Relaxed surfaces of Cu2CdGeTe4 (I-42m)

Miller indices refer to the conventional cell with roughly a = 6.2 Å, c = 12.2 Å. A slab's termination, or an adsorbate's site, needn't be the most stable one. Unless it was free, the lattice is the bulk crystal's, which may come from another functional.

A (102) slab with H added as an adsorbate (4 Cd, 8 Cu, 4 Ge, 1 H and 16 Te atoms), relaxed in r2SCAN with the first 16 atoms held:
33
Lattice="6.1832 0 0 0 17.2272 0 0 0 21.177" pbc="T T F"
Te 1.772 2.43 5.795
Te 1.311 6.456 5.859
Te 1.447 10.803 6.031
Te 1.617 14.935 6.029
Cd 0.445 0.219 6.677
Cu 0.378 4.291 6.698
Ge 0.284 8.65 6.676
Cu 0.296 12.913 6.751
Cu 2.765 2.022 8.118
Te 4.598 3.943 8.248
Cd 2.962 6.218 8.197
Cu 2.883 10.705 8.173
Te 4.42 12.767 8.152
Ge 2.994 15.004 8.236
Te 4.398 0.003 8.407
Te 4.523 8.686 8.354
Te 1.306 1.951 10.273
Te 1.459 10.502 10.282
Ge 6.079 4.2 10.44
Te 1.472 15.154 10.408
Te 1.346 6.435 10.523
Cu 5.986 8.52 10.51
Cd 5.968 12.818 10.568
Cu 5.895 17.124 10.557
Cu 3.395 6.347 11.939
Cd 3.527 1.772 12.016
Cu 3.41 14.875 11.982
Ge 2.978 10.545 12.404
Te 4.702 4.29 12.637
Te 4.545 8.483 12.602
Te 4.837 16.761 12.846
Te 4.378 12.715 12.872
H 1.98 10.483 13.57

A (102) slab with H added as an adsorbate (4 Cd, 8 Cu, 4 Ge, 1 H and 16 Te atoms), relaxed in r2SCAN with the first 16 atoms held:
33
Lattice="6.1832 0 0 0 17.2272 0 0 0 21.177" pbc="T T F"
Te 1.772 2.43 5.795
Te 1.311 6.456 5.859
Te 1.447 10.803 6.031
Te 1.617 14.935 6.029
Cd 0.445 0.219 6.677
Cu 0.378 4.291 6.698
Ge 0.284 8.65 6.676
Cu 0.296 12.913 6.751
Cu 2.765 2.022 8.118
Te 4.598 3.943 8.248
Cd 2.962 6.218 8.197
Cu 2.883 10.705 8.173
Te 4.42 12.767 8.152
Ge 2.994 15.004 8.236
Te 4.398 0.003 8.407
Te 4.523 8.686 8.354
Te 1.314 1.938 10.269
Ge 6.072 4.172 10.443
Cu 6.073 8.604 10.433
Te 1.551 10.541 10.368
Te 1.48 15.125 10.411
Te 1.31 6.427 10.519
Cu 5.921 17.102 10.543
Cd 5.94 12.761 10.585
Cu 3.339 6.214 11.949
Cd 3.52 1.754 12.016
Cu 3.424 14.865 11.983
Te 4.303 8.543 12.3
Te 4.719 4.251 12.671
Te 4.849 16.763 12.831
Ge 2.595 10.723 12.87
Te 4.416 12.731 12.91
H 5.188 8.492 13.714

A (102) slab with H added as an adsorbate (4 Cd, 8 Cu, 4 Ge, 1 H and 16 Te atoms), relaxed in r2SCAN with the first 16 atoms held:
33
Lattice="6.1832 0 0 0 17.2272 0 0 0 21.177" pbc="T T F"
Te 1.772 2.43 5.795
Te 1.311 6.456 5.859
Te 1.447 10.803 6.031
Te 1.617 14.935 6.029
Cd 0.445 0.219 6.677
Cu 0.378 4.291 6.698
Ge 0.284 8.65 6.676
Cu 0.296 12.913 6.751
Cu 2.765 2.022 8.118
Te 4.598 3.943 8.248
Cd 2.962 6.218 8.197
Cu 2.883 10.705 8.173
Te 4.42 12.767 8.152
Ge 2.994 15.004 8.236
Te 4.398 0.003 8.407
Te 4.523 8.686 8.354
Te 1.316 1.957 10.268
Ge 6.09 4.207 10.434
Te 1.556 10.438 10.36
Cd 6.131 12.729 10.441
Te 1.448 15.177 10.397
Te 1.364 6.435 10.536
Cu 6.002 8.53 10.466
Cu 5.878 17.142 10.56
Cu 3.424 6.338 11.936
Cd 3.532 1.812 12.002
Cu 3.376 15.125 11.993
Te 4.101 12.712 12.477
Te 4.735 4.293 12.642
Te 4.574 8.484 12.571
Ge 2.63 10.277 12.85
Te 4.891 16.856 12.902
H 5.067 12.692 13.836

A (102) slab (4 Cd, 8 Cu, 4 Ge and 16 Te atoms), relaxed in r2SCAN with the first 16 atoms held:
32
Lattice="6.1832 0 0 0 17.2272 0 0 0 21.177" pbc="T T F"
Te 1.772 2.43 5.795
Te 1.311 6.456 5.859
Te 1.447 10.803 6.031
Te 1.617 14.935 6.029
Cd 0.445 0.219 6.677
Cu 0.378 4.291 6.698
Ge 0.284 8.65 6.676
Cu 0.296 12.913 6.751
Cu 2.765 2.022 8.118
Te 4.598 3.943 8.248
Cd 2.962 6.218 8.197
Cu 2.883 10.705 8.173
Te 4.42 12.767 8.152
Ge 2.994 15.004 8.236
Te 4.398 0.003 8.407
Te 4.523 8.686 8.354
Te 1.322 1.947 10.268
Te 1.502 10.516 10.324
Ge 6.085 4.188 10.439
Cu 6.087 8.523 10.404
Te 1.475 15.145 10.409
Cu 5.921 17.124 10.536
Te 1.377 6.415 10.558
Cd 5.973 12.803 10.567
Cu 3.456 6.345 11.942
Cd 3.54 1.752 12.002
Cu 3.42 14.832 11.985
Te 4.642 8.481 12.521
Te 4.721 4.259 12.641
Ge 2.94 10.475 12.556
Te 4.844 16.737 12.815
Te 4.38 12.697 12.878

A (102) slab with S added as an adsorbate (4 Cd, 8 Cu, 4 Ge, 1 S and 16 Te atoms), relaxed in r2SCAN with the first 16 atoms held:
33
Lattice="6.1832 0 0 0 17.2272 0 0 0 21.177" pbc="T T F"
Te 1.772 2.43 5.795
Te 1.311 6.456 5.859
Te 1.447 10.803 6.031
Te 1.617 14.935 6.029
Cd 0.445 0.219 6.677
Cu 0.378 4.291 6.698
Ge 0.284 8.65 6.676
Cu 0.296 12.913 6.751
Cu 2.765 2.022 8.118
Te 4.598 3.943 8.248
Cd 2.962 6.218 8.197
Cu 2.883 10.705 8.173
Te 4.42 12.767 8.152
Ge 2.994 15.004 8.236
Te 4.398 0.003 8.407
Te 4.523 8.686 8.354
Cu 0.054 8.51 10.247
Te 1.311 1.94 10.256
Te 1.481 10.594 10.323
Te 1.515 15.217 10.424
Ge 6.078 4.152 10.451
Te 1.36 6.38 10.617
Cd 5.954 12.996 10.559
Cu 5.869 17.148 10.557
Cu 3.5 6.202 11.893
Cd 3.54 1.642 11.973
Cu 3.468 14.857 11.98
Ge 3.236 10.545 12.254
Te 4.702 8.29 12.594
Te 4.719 4.134 12.653
Te 4.43 12.751 12.917
Te 4.902 16.696 12.878
S 2.753 9.219 13.941

A (102) slab with S added as an adsorbate (4 Cd, 8 Cu, 4 Ge, 1 S and 16 Te atoms), relaxed in r2SCAN with the first 16 atoms held:
33
Lattice="6.1832 0 0 0 17.2272 0 0 0 21.177" pbc="T T F"
Te 1.772 2.43 5.795
Te 1.311 6.456 5.859
Te 1.447 10.803 6.031
Te 1.617 14.935 6.029
Cd 0.445 0.219 6.677
Cu 0.378 4.291 6.698
Ge 0.284 8.65 6.676
Cu 0.296 12.913 6.751
Cu 2.765 2.022 8.118
Te 4.598 3.943 8.248
Cd 2.962 6.218 8.197
Cu 2.883 10.705 8.173
Te 4.42 12.767 8.152
Ge 2.994 15.004 8.236
Te 4.398 0.003 8.407
Te 4.523 8.686 8.354
Te 1.258 1.947 10.221
Te 1.481 10.475 10.348
Ge 6.067 4.184 10.428
Te 1.485 15.149 10.38
Cu 6.034 8.456 10.453
Cd 6.02 12.81 10.523
Cu 5.877 17.072 10.514
Te 1.365 6.386 10.566
Cu 3.448 6.318 11.963
Cd 3.215 1.924 12.219
Cu 3.259 15.237 12.21
Ge 3.177 10.623 12.328
Te 4.59 8.476 12.586
Te 4.726 4.232 12.673
Te 4.324 12.95 12.809
Te 5.469 16.382 12.919
S 3.15 17.054 13.576

A (102) slab with S added as an adsorbate (4 Cd, 8 Cu, 4 Ge, 1 S and 16 Te atoms, net moment 1.3 μB), relaxed in r2SCAN with the first 16 atoms held:
33
Lattice="6.1832 0 0 0 17.2272 0 0 0 21.177" pbc="T T F"
Te 1.772 2.43 5.795
Te 1.311 6.456 5.859
Te 1.447 10.803 6.031
Te 1.617 14.935 6.029
Cd 0.445 0.219 6.677
Cu 0.378 4.291 6.698
Ge 0.284 8.65 6.676
Cu 0.296 12.913 6.751
Cu 2.765 2.022 8.118
Te 4.598 3.943 8.248
Cd 2.962 6.218 8.197
Cu 2.883 10.705 8.173
Te 4.42 12.767 8.152
Ge 2.994 15.004 8.236
Te 4.398 0.003 8.407
Te 4.523 8.686 8.354
Te 1.3 1.941 10.27
Te 1.474 10.5 10.265
Ge 6.091 4.21 10.444
Te 1.431 15.113 10.383
Cu 5.994 8.546 10.485
Cu 5.894 17.109 10.55
Te 1.37 6.457 10.554
Cd 5.897 12.724 10.641
Cd 3.536 1.743 11.993
Cu 3.434 6.348 11.979
Cu 3.348 14.804 11.967
Te 4.706 4.253 12.64
Te 4.562 8.52 12.556
Ge 2.771 10.509 12.581
Te 4.806 16.692 12.81
Te 4.309 12.701 12.938
S 1.315 10.318 14.089

A (102) slab (4 Cd, 8 Cu, 4 Ge and 16 Te atoms), relaxed in r2SCAN with the first 16 atoms held:
32
Lattice="6.1832 0 0 0 17.2272 0 0 0 21.177" pbc="T T F"
Te 1.772 2.43 5.795
Te 1.311 6.456 5.859
Te 1.447 10.803 6.031
Te 1.617 14.935 6.029
Cd 0.445 0.219 6.677
Cu 0.378 4.291 6.698
Ge 0.284 8.65 6.676
Cu 0.296 12.913 6.751
Cu 2.765 2.022 8.118
Te 4.598 3.943 8.248
Cd 2.962 6.218 8.197
Cu 2.883 10.705 8.173
Te 4.42 12.767 8.152
Ge 2.994 15.004 8.236
Te 4.398 0.003 8.407
Te 4.523 8.686 8.354
Te 1.306 1.976 10.267
Te 1.42 10.512 10.315
Ge 6.076 4.191 10.441
Te 1.52 15.241 10.434
Te 1.334 6.417 10.531
Cu 5.979 8.475 10.498
Cd 6.037 12.991 10.489
Cu 5.864 17.179 10.557
Cu 3.392 6.273 11.934
Cd 3.538 1.734 11.996
Ge 3.355 10.528 11.991
Cu 3.486 14.866 11.984
Te 4.541 8.395 12.64
Te 4.714 4.247 12.651
Te 4.398 12.697 12.836
Te 4.869 16.748 12.873
